Relaxed point defects in HgCdTeSe (I212121)

Each is one defect in a periodic cell, named by the atoms that it adds and removes. Nearby atoms may have rearranged, and its site needn't be the most stable one. Unless it was free, the lattice is the bulk crystal's, which may come from another functional.

One Se vacancy (Cd12Hg12Se11Te12, charge +2), relaxed in r2SCAN+rVV10:
47
Lattice="-3.1613 -9.4958 -6.3065 3.1613 -9.4958 6.3065 -12.6452 0 0" pbc="T T T"
Te -9.513 -7.92 -4.804
Te -3.173 -7.915 -4.806
Se -12.649 -11.067 -4.73
Se -6.326 -11.006 -4.747
Hg -14.132 -6.367 -3.278
Hg -14.15 -12.694 -3.245
Hg -7.79 -12.545 -3.197
Hg -11.104 -9.534 -3.18
Hg -4.789 -9.465 -3.192
Hg -7.904 -6.359 -3.178
Se -12.567 -7.834 -1.669
Se -12.672 -14.195 -1.576
Te -3.216 -11.128 -1.592
Se -6.374 -7.957 -1.646
Te -3.049 -4.738 -1.575
Se -6.365 -14.123 -1.532
Te -9.482 -11.082 -1.52
Te -9.456 -4.719 -1.532
Cd -1.165 -9.715 -0.47
Cd -5.141 -6.07 -0.426
Cd -1.574 -15.657 -0.023
Cd -7.878 -15.628 0.022
Cd -11.073 -12.817 0.021
Cd -7.928 -9.306 -0.006
Cd -11.015 -6.48 -0.018
Cd -1.6 -2.919 0.019
Cd -11.057 -0.159 -0.006
Cd -4.772 -0.127 -0.012
Cd -4.731 -12.797 0.1
Cd -7.88 -3.056 0.11
Te -6.355 -11.047 1.54
Te -0.035 -4.762 1.461
Se -3.185 -14.305 1.575
Se -9.475 -14.224 1.567
Te -0.011 -11.09 1.601
Se -9.486 -7.901 1.563
Te -6.319 -4.78 1.678
Hg -1.671 -12.788 3.106
Hg -10.885 -9.524 3.114
Hg -8.002 -12.689 3.161
Hg -8.113 -6.357 3.206
Hg -4.982 -9.894 3.609
Hg -1.32 -5.94 3.585
Se -9.463 -11.082 4.728
Se -3.089 -11.201 4.784
Te 0.058 -7.982 4.755
Te -6.335 -7.842 4.794

One Se vacancy (Cd12Hg12Se11Te12, charge -2), relaxed in r2SCAN+rVV10:
47
Lattice="-3.1613 -9.4958 -6.3065 3.1613 -9.4958 6.3065 -12.6452 0 0" pbc="T T T"
Se -12.64 -11.243 -4.76
Te -9.564 -7.929 -4.794
Se -6.34 -11.174 -4.737
Te -3.089 -7.932 -4.715
Hg -14.267 -12.845 -3.246
Hg -7.839 -12.84 -3.155
Hg -4.878 -9.567 -3.163
Hg -11.257 -9.535 -3.158
Hg -7.833 -6.36 -3.213
Hg -14.059 -6.203 -3.165
Se -12.606 -14.233 -1.589
Te -9.454 -11.083 -1.577
Te -3.104 -11.103 -1.589
Se -12.737 -7.932 -1.573
Se -6.314 -7.902 -1.618
Te -3.254 -4.744 -1.603
Se -6.297 -14.224 -1.459
Te -9.499 -4.771 -1.519
Cd -8.027 -15.599 0.011
Cd -11.186 -12.642 0.018
Cd -7.821 -9.373 0.014
Cd -2.181 -8.844 0.011
Cd -4.278 -7 -0.019
Cd -11.142 -6.527 0.023
Cd -7.737 -3.123 -0.002
Cd -1.572 -3.138 -0.013
Cd -11.017 -0.187 -0.013
Cd -4.754 -0.224 -0.001
Cd -1.511 -15.635 0.071
Cd -4.751 -12.698 0.065
Te -0.268 -10.803 1.378
Te -6.118 -5.02 1.408
Se -3.145 -14.196 1.6
Se -9.481 -14.017 1.585
Se -9.473 -7.932 1.564
Te -6.037 -10.778 1.709
Te -0.259 -5.025 1.661
Hg -3.979 -8.706 2.756
Hg -7.798 -12.485 3.145
Hg -11.052 -9.557 3.091
Hg -1.693 -12.465 3.192
Hg -7.901 -6.367 3.177
Hg -2.062 -6.835 3.309
Se -9.501 -11.103 4.736
Se -3.285 -10.952 4.7
Te -6.231 -7.986 4.723
Te 0.093 -7.946 4.871

One Se vacancy (Cd12Hg12Se11Te12, charge -1, atomic moments summing to 0.6 μB), relaxed in r2SCAN+rVV10:
47
Lattice="-3.1613 -9.4958 -6.3065 3.1613 -9.4958 6.3065 -12.6452 0 0" pbc="T T T"
Te -9.544 -7.94 -4.795
Te -3.101 -7.934 -4.831
Se -12.66 -11.113 -4.744
Se -6.336 -11.128 -4.71
Hg -14.186 -12.733 -3.231
Hg -4.8 -9.493 -3.213
Hg -7.897 -6.353 -3.18
Hg -14.136 -6.323 -3.196
Hg -7.783 -12.741 -3.095
Hg -11.174 -9.531 -3.146
Se -12.666 -14.24 -1.554
Se -6.395 -7.991 -1.635
Se -6.33 -14.258 -1.461
Te -9.49 -11.097 -1.507
Te -3.206 -11.13 -1.548
Se -12.669 -7.891 -1.526
Te -3.175 -4.792 -1.508
Te -9.501 -4.748 -1.508
Cd -1.541 -9.455 -0.072
Cd -4.914 -6.479 -0.09
Cd -8.067 -15.706 -0.037
Cd -1.622 -15.644 0.039
Cd -1.534 -3.057 0.049
Cd -7.821 -2.972 -0.047
Cd -4.815 -0.293 -0.007
Cd -11.121 -12.789 0.052
Cd -4.87 -12.743 0.149
Cd -7.848 -9.453 0.106
Cd -11.09 -6.459 0.088
Se -9.469 -14.17 1.618
Se -3.188 -14.223 1.624
Se -9.459 -7.916 1.596
Te -6.372 -4.786 1.61
Te -0.087 -11.09 1.674
Te -0.163 -4.899 1.683
Te -6.055 -10.806 1.766
Hg -3.81 -8.395 1.849
Hg -7.815 -12.54 3.056
Hg -10.925 -9.493 3.197
Hg -1.965 -6.684 3.228
Hg -1.86 -12.63 3.387
Hg -7.969 -6.47 3.384
Te -6.052 -8.079 4.535
Se -3.353 -10.879 4.623
Se -9.448 -11.127 4.747
Te 0.011 -7.987 4.858
Cd -7.765 -9.616 6.168

One Te vacancy (Cd12Hg12Se12Te11, charge +2), relaxed in r2SCAN+rVV10:
47
Lattice="-3.1613 -9.4958 -6.3065 3.1613 -9.4958 6.3065 -12.6452 0 0" pbc="T T T"
Se -6.339 -11.112 -4.778
Te -9.499 -7.916 -4.782
Se -12.635 -11.095 -4.683
Hg -14.133 -12.765 -3.22
Hg -7.82 -12.715 -3.17
Hg -11.086 -9.517 -3.151
Hg -7.892 -6.332 -3.174
Hg -5.195 -9.863 -2.81
Hg -13.757 -5.97 -2.813
Se -12.582 -14.244 -1.593
Se -6.292 -14.216 -1.568
Te -3.077 -11.084 -1.569
Se -12.629 -7.959 -1.581
Se -6.324 -7.865 -1.598
Te -3.231 -4.758 -1.572
Te -9.451 -11.098 -1.55
Te -9.479 -4.728 -1.531
Cd -1.889 -15.33 -0.307
Cd -10.765 -0.494 -0.319
Cd -7.858 -15.647 -0.011
Cd -11.094 -12.753 0.001
Cd -4.725 -12.78 0.019
Cd -7.896 -9.323 -0.022
Cd -1.627 -9.272 0.038
Cd -11.054 -6.497 -0.019
Cd -4.722 -6.53 0.045
Cd -1.584 -3.07 0
Cd -7.88 -3.006 0.024
Cd -4.766 -0.149 0.004
Se -9.481 -14.211 1.511
Te -6.332 -11.055 1.537
Te -0.016 -11.032 1.524
Se -9.478 -7.915 1.539
Te -6.321 -4.768 1.529
Te -0.032 -4.81 1.536
Se -3.175 -14.218 1.631
Se -3.18 -7.912 1.643
Hg -7.968 -12.67 3.124
Hg -1.676 -12.57 3.129
Hg -10.93 -9.49 3.083
Hg -7.998 -6.364 3.079
Hg -4.685 -9.509 3.183
Hg -1.674 -6.364 3.215
Se -9.536 -11.115 4.704
Se -3.172 -11.068 4.744
Te 0.05 -7.975 4.777
Te -6.353 -7.859 4.784

One Te vacancy (Cd12Hg12Se12Te11, charge -2), relaxed in r2SCAN+rVV10:
47
Lattice="-3.1613 -9.4958 -6.3065 3.1613 -9.4958 6.3065 -12.6452 0 0" pbc="T T T"
Cd -14.096 -9.612 -6.086
Se -6.17 -10.985 -4.723
Te -9.506 -7.928 -4.72
Se -12.618 -11.181 -4.549
Hg -4.645 -8.315 -4.329
Hg -14.243 -7.514 -4.182
Hg -7.698 -12.534 -3.228
Hg -7.795 -6.376 -3.058
Hg -11.217 -9.434 -2.965
Hg -1.602 -12.685 -2.822
Te -3.333 -10.785 -1.793
Te -2.944 -5.041 -1.777
Se -6.293 -14.182 -1.555
Se -6.236 -7.982 -1.638
Te -9.453 -11.095 -1.5
Se -12.74 -7.815 -1.536
Te -9.513 -4.742 -1.49
Se -12.657 -14.359 -1.38
Cd -4.646 -12.627 -0.113
Cd -1.575 -9.428 -0.053
Cd -4.735 -6.436 -0.108
Cd -1.743 -3.133 -0.061
Cd -7.839 -9.272 -0.009
Cd -1.771 -15.707 0.129
Cd -7.873 -15.528 0.103
Cd -11.003 -12.842 0.112
Cd -11.108 -6.524 0.057
Cd -7.908 -3.028 0.078
Cd -4.731 -0.209 0.056
Se -3.181 -7.929 1.531
Se -3.254 -14.119 1.624
Te -6.387 -11.12 1.582
Te -0.03 -11.116 1.622
Se -9.458 -7.911 1.629
Te -6.271 -4.758 1.607
Te 0.014 -4.698 1.588
Se -9.581 -14.353 1.727
Hg -4.648 -9.528 3.092
Hg -1.734 -6.312 3.093
Hg -8.136 -12.684 3.227
Hg -10.922 -9.557 3.195
Hg -7.952 -6.363 3.24
Hg -1.591 -12.798 3.386
Te -0.062 -7.928 4.717
Se -3.181 -11.101 4.765
Te -6.224 -7.919 4.838
Se -9.459 -10.994 4.947

One Te vacancy (Cd12Hg12Se12Te11, charge -1, atomic moments summing to 0.7 μB), relaxed in r2SCAN+rVV10:
47
Lattice="-3.1613 -9.4958 -6.3065 3.1613 -9.4958 6.3065 -12.6452 0 0" pbc="T T T"
Cd -14.128 -9.6 -6.101
Se -6.152 -10.947 -4.706
Te -9.501 -7.924 -4.727
Se -12.673 -11.141 -4.547
Hg -4.477 -8.522 -4.11
Hg -14.392 -7.284 -4.105
Hg -7.683 -12.537 -3.203
Hg -7.813 -6.365 -3.058
Hg -11.201 -9.436 -2.988
Hg -1.63 -12.696 -2.841
Te -3.354 -10.811 -1.77
Te -2.933 -4.995 -1.756
Se -6.178 -7.956 -1.688
Se -6.276 -14.191 -1.554
Se -12.791 -7.828 -1.616
Te -9.453 -11.092 -1.509
Te -9.515 -4.741 -1.492
Se -12.685 -14.364 -1.395
Cd -4.622 -12.681 -0.076
Cd -1.61 -9.403 -0.058
Cd -4.705 -6.415 -0.092
Cd -7.794 -9.295 -0.048
Cd -11.141 -6.535 0.003
Cd -1.709 -3.092 -0.043
Cd -7.865 -15.557 0.065
Cd -11.046 -12.834 0.075
Cd -7.938 -3.002 0.091
Cd -4.734 -0.212 0.059
Cd -1.712 -15.771 0.179
Se -3.187 -14.168 1.643
Te -6.387 -11.149 1.579
Te -0.036 -11.091 1.597
Se -9.444 -7.91 1.557
Se -3.195 -7.928 1.575
Te -6.27 -4.728 1.596
Te 0.007 -4.725 1.581
Se -9.605 -14.376 1.667
Hg -10.896 -9.551 3.144
Hg -4.679 -9.54 3.123
Hg -1.696 -6.338 3.13
Hg -8.148 -12.723 3.218
Hg -7.996 -6.329 3.192
Hg -1.575 -12.757 3.388
Se -3.189 -11.097 4.774
Te 0.007 -7.959 4.763
Te -6.301 -7.895 4.843
Se -9.455 -10.998 4.911

One Cd vacancy (Cd11Hg12Se12Te12, charge -2), relaxed in r2SCAN+rVV10:
47
Lattice="-3.1613 -9.4958 -6.3065 3.1613 -9.4958 6.3065 -12.6452 0 0" pbc="T T T"
Te -9.532 -7.915 -4.75
Te -3.158 -7.878 -4.757
Se -12.642 -11.062 -4.702
Se -6.352 -11.085 -4.719
Hg -4.814 -9.505 -3.162
Hg -13.968 -6.261 -3.249
Hg -7.8 -6.327 -3.19
Hg -14.042 -12.792 -3.091
Hg -7.928 -12.532 -3.034
Hg -11.021 -9.611 -3.009
Se -6.349 -14.234 -1.557
Te -3.129 -11.08 -1.555
Se -12.654 -7.926 -1.58
Se -6.327 -7.914 -1.571
Te -3.152 -4.764 -1.594
Te -9.464 -4.737 -1.531
Se -12.481 -14.068 -1.414
Te -9.66 -11.284 -1.29
Cd -1.505 -15.588 -0.085
Cd -7.968 -9.405 -0.098
Cd -4.74 -12.803 0.001
Cd -11.067 -6.51 0.003
Cd -4.747 -6.452 0.004
Cd -7.877 -2.991 0.046
Cd -1.601 -2.989 -0.042
Cd -11.061 -0.149 0.002
Cd -4.744 -0.129 -0.002
Cd -7.993 -15.585 0.084
Cd -1.507 -9.4 0.096
Te 0.179 -11.285 1.288
Se -9.653 -14.064 1.421
Te -0.016 -4.734 1.541
Se -3.132 -14.232 1.562
Te -6.356 -11.085 1.561
Se -9.474 -7.931 1.576
Se -3.158 -7.916 1.568
Te -6.333 -4.764 1.605
Hg -1.544 -12.531 3.038
Hg -11.099 -9.618 3.01
Hg -8.083 -12.804 3.1
Hg -4.67 -9.507 3.161
Hg -1.688 -6.329 3.185
Hg -8.179 -6.264 3.25
Se -9.481 -11.064 4.705
Se -3.131 -11.088 4.717
Te 0.048 -7.921 4.744
Te -6.328 -7.879 4.753

One interstitial Se atom (Cd12Hg12Se13Te12, charge -2), relaxed in r2SCAN+rVV10:
49
Lattice="-3.1613 -9.4958 -6.3065 3.1613 -9.4958 6.3065 -12.6452 0 0" pbc="T T T"
Te -9.457 -7.873 -4.918
Se -12.802 -11.23 -4.738
Se -6.417 -11.12 -4.715
Te -3.504 -7.926 -4.599
Hg -11.124 -9.613 -3.464
Hg -14.225 -6.305 -3.348
Hg -1.634 -13.004 -3.169
Hg -7.826 -6.36 -3.236
Hg -7.739 -12.845 -2.972
Hg -5.06 -9.631 -2.939
Se -12.343 -7.694 -1.969
Te -2.967 -11.052 -1.724
Se -12.599 -14.283 -1.589
Te -9.524 -11.03 -1.623
Te -3.275 -4.782 -1.638
Te -9.407 -4.662 -1.621
Se -6.442 -7.869 -1.505
Se -5.921 -13.584 -1.266
Te -9.997 -17.358 -0.815
Cd -1.169 -9.241 -0.547
Cd -7.585 -15.368 -0.179
Cd -10.951 -6.425 -0.093
Cd -1.629 -15.574 -0.021
Cd -11.061 -12.782 -0.037
Cd -8.009 -9.338 0.03
Cd -1.765 -3.092 0.004
Cd -4.641 -6.612 0.081
Cd -7.861 -3.026 0.079
Cd -11.542 -0.395 0.222
Cd -4.563 -12.082 0.35
Se -3.068 -8.464 0.979
Te -0.007 -11.007 1.429
Te -0.13 -4.915 1.41
Se -9.425 -14.23 1.46
Se -3.241 -14.125 1.527
Se -9.531 -7.86 1.608
Te -6.313 -4.8 1.595
Te -6.339 -10.64 1.908
Hg -1.749 -6.758 2.737
Hg -7.939 -12.659 2.967
Hg -1.697 -12.582 3.055
Hg -10.958 -9.563 3.17
Hg -7.806 -6.561 3.276
Se -4.152 -6.752 3.643
Hg -4.846 -9.225 3.88
Se -9.612 -11.286 4.696
Te 0.048 -7.861 4.662
Se -3.148 -11.081 4.785
Cd -1.475 -9.61 6.228

One interstitial Te atom (Cd12Hg12Se12Te13, charge -2), loosely relaxed in r2SCAN+rVV10:
49
Lattice="-3.1613 -9.4958 -6.3065 3.1613 -9.4958 6.3065 -12.6452 0 0" pbc="T T T"
Te -9.437 -7.852 -4.926
Se -12.798 -11.197 -4.759
Se -6.426 -11.103 -4.729
Te -3.481 -7.956 -4.597
Hg -11.131 -9.567 -3.504
Hg -1.632 -6.332 -3.255
Hg -14.192 -12.968 -3.169
Hg -7.781 -6.398 -3.217
Hg -7.86 -12.731 -3.058
Hg -5.035 -9.641 -2.953
Se -12.347 -7.693 -1.964
Te -2.965 -11.086 -1.734
Te -9.391 -4.69 -1.663
Se -12.604 -14.31 -1.577
Te -9.605 -10.986 -1.61
Te -3.308 -4.773 -1.604
Se -6.433 -7.919 -1.49
Se -6.229 -13.37 -1.1
Te -9.998 -17.348 -0.811
Cd -1.154 -9.269 -0.563
Cd -10.89 -6.46 -0.121
Cd -1.619 -15.626 -0.014
Cd -7.704 -15.314 -0.005
Cd -11.091 -12.783 -0.04
Cd -7.984 -9.402 0.049
Cd -1.774 -3.1 0.021
Cd -4.657 -6.625 0.074
Cd -7.91 -3.037 0.052
Cd -11.531 -0.39 0.179
Cd -4.482 -12.146 0.354
Se -3.031 -8.453 0.95
Te -0.021 -11.013 1.439
Te -0.01 -4.856 1.35
Se -3.203 -14.171 1.539
Se -9.543 -14.198 1.561
Se -9.505 -7.896 1.6
Te -6.379 -4.8 1.553
Te -6.301 -10.696 1.91
Hg -1.548 -6.768 2.613
Hg -7.943 -12.663 2.975
Hg -1.707 -12.568 3.068
Hg -10.917 -9.608 3.148
Hg -7.829 -6.561 3.277
Te -4.028 -6.647 3.668
Hg -4.83 -9.222 3.807
Te 0.094 -7.911 4.65
Se -9.613 -11.313 4.707
Se -3.169 -11.103 4.79
Cd -1.501 -9.614 6.188

One interstitial Hg atom (Cd12Hg13Se12Te12, charge +2), relaxed in r2SCAN+rVV10:
49
Lattice="-3.1613 -9.4958 -6.3065 3.1613 -9.4958 6.3065 -12.6452 0 0" pbc="T T T"
Te -9.547 -7.902 -4.755
Te -3.219 -7.923 -4.818
Se -12.638 -11.037 -4.711
Se -6.286 -11.024 -4.723
Hg -13.878 -6.6 -3.442
Hg -14.131 -12.685 -3.27
Hg -7.842 -6.364 -3.199
Hg -11.176 -9.482 -3.11
Hg -7.797 -12.633 -3.004
Hg -4.703 -9.385 -2.95
Te -3.072 -4.834 -1.678
Se -6.28 -14.251 -1.586
Se -12.661 -14.188 -1.585
Te -3.115 -11.148 -1.556
Se -6.356 -7.879 -1.568
Te -9.5 -11.042 -1.524
Se -12.65 -7.91 -1.531
Te -9.444 -4.771 -1.539
Cd -7.877 -15.587 0.009
Cd -1.603 -15.591 -0.013
Cd -11.065 -12.811 0
Cd -4.738 -12.814 -0.003
Cd -7.862 -9.36 0.011
Cd -1.616 -9.359 -0.012
Cd -4.742 -6.513 0
Cd -11.063 -6.443 -0.001
Hg -4.739 -3.21 -0.004
Cd -7.975 -2.999 0.025
Cd -1.508 -2.997 -0.027
Cd -11.06 -0.178 -0.001
Cd -4.745 -0.016 -0.006
Te 0.021 -11.039 1.526
Se -9.472 -7.907 1.528
Te -0.035 -4.766 1.535
Se -3.199 -14.252 1.581
Se -9.463 -14.185 1.583
Te -6.36 -11.146 1.553
Se -3.121 -7.875 1.564
Te -6.405 -4.83 1.676
Hg -4.77 -9.383 2.946
Hg -1.675 -12.642 3.001
Hg -10.941 -9.48 3.109
Hg -1.634 -6.36 3.195
Hg -7.99 -12.682 3.268
Hg -8.241 -6.599 3.438
Se -9.484 -11.038 4.71
Se -3.196 -11.031 4.717
Te 0.067 -7.904 4.75
Te -6.258 -7.924 4.814

One interstitial Cd atom (Cd13Hg12Se12Te12, charge +2), relaxed in r2SCAN+rVV10:
49
Lattice="-3.1613 -9.4958 -6.3065 3.1613 -9.4958 6.3065 -12.6452 0 0" pbc="T T T"
Se -6.316 -11.045 -4.764
Te -3.227 -7.927 -4.827
Se -12.648 -11.035 -4.7
Te -9.554 -7.881 -4.739
Hg -13.898 -6.609 -3.43
Hg -14.126 -12.699 -3.26
Hg -7.828 -6.353 -3.192
Hg -11.165 -9.495 -3.103
Hg -7.817 -12.656 -3.032
Hg -4.694 -9.389 -2.952
Te -3.075 -4.829 -1.651
Se -12.644 -14.197 -1.589
Se -6.285 -14.242 -1.589
Te -3.114 -11.15 -1.557
Se -6.35 -7.886 -1.571
Te -9.482 -11.051 -1.523
Se -12.645 -7.914 -1.533
Te -9.446 -4.768 -1.537
Cd -4.747 -18.956 -0.006
Cd -7.88 -15.573 0.014
Cd -1.599 -15.58 -0.017
Cd -11.064 -12.803 -0.001
Cd -4.738 -12.813 -0.003
Cd -7.86 -9.355 0.016
Cd -1.62 -9.352 -0.017
Cd -4.744 -6.51 0
Cd -11.063 -6.445 0
Cd -4.74 -3.166 -0.002
Cd -7.991 -2.997 0.037
Cd -1.493 -2.994 -0.041
Cd -11.06 -0.178 -0.002
Te 0.004 -11.046 1.521
Se -9.477 -7.912 1.531
Te -0.034 -4.763 1.533
Se -9.481 -14.193 1.587
Se -3.192 -14.244 1.582
Te -6.361 -11.149 1.555
Se -3.128 -7.881 1.568
Te -6.406 -4.825 1.65
Hg -4.78 -9.388 2.949
Hg -1.654 -12.663 3.027
Hg -10.952 -9.495 3.1
Hg -1.643 -6.353 3.189
Hg -7.994 -12.697 3.258
Hg -8.221 -6.609 3.429
Se -9.474 -11.036 4.699
Te 0.074 -7.889 4.736
Se -3.167 -11.052 4.756
Te -6.247 -7.929 4.824

Te in place of one Cd atom (Cd11Hg12Se12Te13, charge +2), relaxed in r2SCAN+rVV10:
48
Lattice="-3.1613 -9.4958 -6.3065 3.1613 -9.4958 6.3065 -12.6452 0 0" pbc="T T T"
Se -12.634 -11.086 -4.78
Te -3.18 -7.914 -4.781
Se -6.352 -11.055 -4.685
Te -9.477 -7.935 -4.745
Hg -14.244 -12.573 -3.284
Hg -7.724 -12.804 -3.227
Hg -11.279 -9.436 -3.231
Hg -7.785 -6.347 -3.163
Hg -4.822 -9.498 -3.133
Hg -1.58 -6.387 -3.108
Se -12.751 -14.253 -1.712
Te -9.474 -11.042 -1.621
Se -12.628 -7.881 -1.57
Se -6.334 -7.932 -1.577
Se -6.306 -14.264 -1.545
Te -3.156 -11.082 -1.532
Te -9.426 -4.774 -1.523
Te -3.151 -4.746 -1.508
Cd -1.607 -9.286 -0.067
Cd -7.883 -15.694 0.002
Cd -1.608 -15.687 -0.004
Te -11.059 -12.853 0
Cd -4.741 -12.811 0
Cd -4.749 -6.52 0
Cd -11.066 -6.444 0.003
Cd -7.863 -2.974 -0.05
Cd -1.613 -2.977 0.046
Cd -4.744 -0.17 -0.001
Cd -11.06 -0.139 -0.003
Cd -7.882 -9.294 0.061
Se -3.171 -14.254 1.55
Te -6.332 -11.084 1.531
Te -0.051 -4.767 1.533
Te -6.337 -4.746 1.511
Te -0.002 -11.026 1.614
Se -9.501 -7.886 1.567
Se -3.155 -7.929 1.573
Se -9.382 -14.256 1.712
Hg -4.662 -9.505 3.126
Hg -7.921 -6.381 3.111
Hg -1.731 -12.784 3.213
Hg -10.844 -9.433 3.239
Hg -1.694 -6.353 3.155
Hg -7.878 -12.587 3.289
Se -3.128 -11.055 4.679
Te -0.008 -7.936 4.746
Se -9.487 -11.089 4.778
Te -6.306 -7.915 4.768

Hg in place of one Se atom (Cd12Hg13Se11Te12, charge -2), loosely relaxed in r2SCAN+rVV10:
48
Lattice="-3.1613 -9.4958 -6.3065 3.1613 -9.4958 6.3065 -12.6452 0 0" pbc="T T T"
Te -9.401 -7.929 -5.062
Se -12.7 -11.121 -4.754
Se -6.301 -11.229 -4.663
Te -3.154 -7.875 -4.696
Hg -10.87 -9.645 -3.468
Hg -1.654 -12.734 -3.288
Hg -8.005 -6.347 -3.251
Hg -4.848 -9.512 -3.188
Hg -7.73 -12.872 -3.005
Hg -14.115 -6.415 -2.994
Se -12.227 -7.918 -1.817
Se -6.501 -7.976 -1.72
Se -12.698 -14.131 -1.543
Te -9.47 -11.139 -1.533
Te -3.166 -11.065 -1.517
Te -3.266 -4.809 -1.472
Te -9.469 -4.744 -1.476
Se -6.2 -14.264 -1.4
Cd -1.073 -9.581 -0.421
Cd -7.834 -2.866 -0.107
Cd -4.556 -0.356 -0.102
Cd -8.047 -15.553 -0.002
Cd -5.053 -6.568 -0.031
Cd -11.146 -0.173 0.007
Cd -1.565 -15.553 0.095
Cd -11.095 -12.79 0.083
Cd -7.874 -9.442 0.05
Cd -11.113 -6.42 0.121
Cd -1.496 -3.207 0.118
Cd -4.859 -12.648 0.191
Hg -2.226 -7.362 0.738
Se -3.207 -14.18 1.647
Se -9.431 -7.901 1.575
Te -6.43 -4.641 1.587
Se -9.537 -14.201 1.705
Te -0.036 -11.098 1.682
Te -6.204 -10.833 1.82
Te -0.22 -5.045 1.815
Hg -4.803 -8.171 2.187
Hg -7.871 -12.623 3.103
Hg -10.867 -9.504 3.175
Hg -8.023 -6.323 3.299
Hg -1.885 -12.612 3.404
Hg -2.487 -7.508 3.726
Se -3.3 -10.793 4.632
Se -9.505 -11.21 4.797
Te -6.364 -7.932 4.816
Te 0.218 -7.948 4.883

Hg in place of one Se atom (Cd12Hg13Se11Te12, charge -1, atomic moments summing to 0.6 μB), relaxed in r2SCAN+rVV10:
48
Lattice="-3.1613 -9.4958 -6.3065 3.1613 -9.4958 6.3065 -12.6452 0 0" pbc="T T T"
Te -9.413 -7.932 -4.954
Se -12.679 -11.175 -4.767
Se -6.303 -11.207 -4.687
Te -3.18 -7.886 -4.724
Hg -10.95 -9.655 -3.413
Hg -14.262 -12.765 -3.27
Hg -4.866 -9.505 -3.188
Hg -7.931 -6.372 -3.182
Hg -7.746 -12.812 -3.059
Hg -14.154 -6.348 -3.06
Se -12.335 -7.922 -1.83
Te -3.189 -11.114 -1.57
Se -6.432 -7.985 -1.623
Se -12.716 -14.184 -1.539
Te -9.482 -11.148 -1.533
Te -3.298 -4.785 -1.5
Te -9.477 -4.741 -1.5
Se -6.295 -14.23 -1.363
Cd -1.154 -9.604 -0.441
Cd -7.802 -2.958 -0.075
Cd -4.651 -0.347 -0.055
Cd -11.115 -0.179 0.033
Cd -8.067 -15.606 0.078
Cd -1.622 -15.607 0.06
Cd -11.089 -12.833 0.063
Cd -7.909 -9.444 0.056
Cd -4.979 -6.611 0.065
Cd -11.128 -6.436 0.055
Cd -1.527 -3.17 0.054
Cd -4.794 -12.68 0.186
Hg -2.201 -7.245 0.585
Se -3.201 -14.213 1.648
Te -0.059 -11.112 1.626
Se -9.469 -7.891 1.559
Te -6.395 -4.756 1.628
Se -9.503 -14.144 1.726
Te -0.225 -5.014 1.748
Te -6.141 -10.796 1.763
Hg -4.448 -8.446 2.507
Hg -10.923 -9.503 3.111
Hg -7.858 -12.525 3.164
Hg -1.873 -12.584 3.342
Hg -8.064 -6.384 3.328
Hg -2.303 -7.029 3.606
Se -3.319 -10.841 4.648
Se -9.528 -11.126 4.781
Te 0.094 -7.973 4.826
Te -6.349 -7.949 4.835

Hg in place of one Te atom (Cd12Hg13Se12Te11, charge -2), loosely relaxed in r2SCAN+rVV10:
48
Lattice="-3.1613 -9.4958 -6.3065 3.1613 -9.4958 6.3065 -12.6452 0 0" pbc="T T T"
Cd -14.012 -9.404 -6.197
Se -6.264 -11.184 -4.81
Se -12.539 -11.031 -4.706
Te -9.527 -7.932 -4.737
Hg -13.775 -7.406 -4.158
Hg -7.851 -12.629 -3.286
Hg -14.206 -12.51 -3.196
Hg -4.727 -9.135 -3.152
Hg -7.819 -6.382 -3.131
Hg -11.154 -9.45 -2.928
Te -2.891 -5.14 -1.9
Se -12.587 -14.072 -1.663
Se -6.321 -14.149 -1.595
Te -9.43 -11.1 -1.484
Te -3.168 -11.039 -1.47
Se -12.669 -7.823 -1.478
Te -9.517 -4.731 -1.524
Se -6.48 -7.842 -1.36
Cd -1.737 -15.354 -0.265
Cd -1.735 -3.21 -0.18
Cd -4.652 -6.38 -0.129
Cd -4.709 -12.807 0.034
Cd -1.465 -9.399 0.043
Cd -7.886 -3.02 -0.005
Cd -7.849 -15.515 0.059
Cd -11.012 -12.825 0.103
Cd -11.054 -6.474 0.087
Cd -4.721 -0.202 0.079
Cd -7.988 -9.309 0.162
Hg -0.571 -17.396 0.986
Se -3.156 -7.908 1.474
Te -6.337 -4.806 1.512
Te -6.381 -11.127 1.607
Te -0.032 -4.701 1.553
Se -9.482 -14.249 1.702
Se -3.17 -14.22 1.655
Te -0.004 -11.152 1.687
Se -9.576 -7.921 1.746
Hg -4.574 -9.544 3.011
Hg -1.768 -6.312 3.103
Hg -8.009 -6.359 3.234
Hg -8.133 -12.575 3.31
Hg 1.623 -9.569 3.321
Hg -1.567 -12.835 3.46
Se -3.139 -11.081 4.722
Te -6.129 -7.842 4.687
Te -0.133 -7.854 4.75
Se -9.454 -10.938 5.017

Hg in place of one Te atom (Cd12Hg13Se12Te11, charge -1, atomic moments summing to 0.6 μB), loosely relaxed in r2SCAN+rVV10:
48
Lattice="-3.1613 -9.4958 -6.3065 3.1613 -9.4958 6.3065 -12.6452 0 0" pbc="T T T"
Cd -14.032 -9.425 -6.123
Hg -3.919 -7.977 -5.033
Se -6.356 -11.234 -4.845
Se -12.541 -11.059 -4.66
Te -9.546 -7.926 -4.739
Hg -13.853 -7.32 -4.217
Hg -7.888 -12.698 -3.207
Hg -14.139 -12.634 -3.173
Hg -7.86 -6.311 -3.216
Hg -5.008 -9.53 -3.078
Hg -11.175 -9.441 -2.91
Te -2.862 -5.1 -1.912
Se -12.576 -14.175 -1.566
Se -6.272 -14.16 -1.591
Te -9.434 -11.083 -1.482
Te -3.101 -11.013 -1.528
Se -12.694 -7.766 -1.542
Se -6.416 -7.821 -1.497
Te -9.481 -4.713 -1.51
Cd -1.78 -15.397 -0.175
Cd -4.613 -6.371 -0.154
Cd -1.674 -3.186 -0.184
Cd -7.846 -15.496 0.049
Cd -4.701 -12.74 0.014
Cd -1.449 -9.318 0.035
Cd -11.055 -6.472 0.045
Cd -7.862 -2.983 0.007
Cd -4.732 -0.133 0.045
Cd -11.011 -12.801 0.117
Cd -7.915 -9.28 0.091
Se -3.168 -7.9 1.49
Te -6.321 -4.816 1.485
Te -0.018 -4.714 1.547
Te -6.388 -11.109 1.594
Se -9.474 -14.232 1.699
Se -3.158 -14.13 1.659
Te -0.016 -11.115 1.661
Se -9.525 -7.903 1.671
Hg -4.608 -9.531 3.027
Hg -1.739 -6.334 3.099
Hg -10.944 -9.575 3.234
Hg -7.974 -6.364 3.21
Hg -8.109 -12.593 3.322
Hg -1.531 -12.778 3.497
Se -3.137 -11.049 4.72
Te -6.156 -7.856 4.734
Te -0.051 -7.873 4.725
Se -9.435 -10.912 5.008
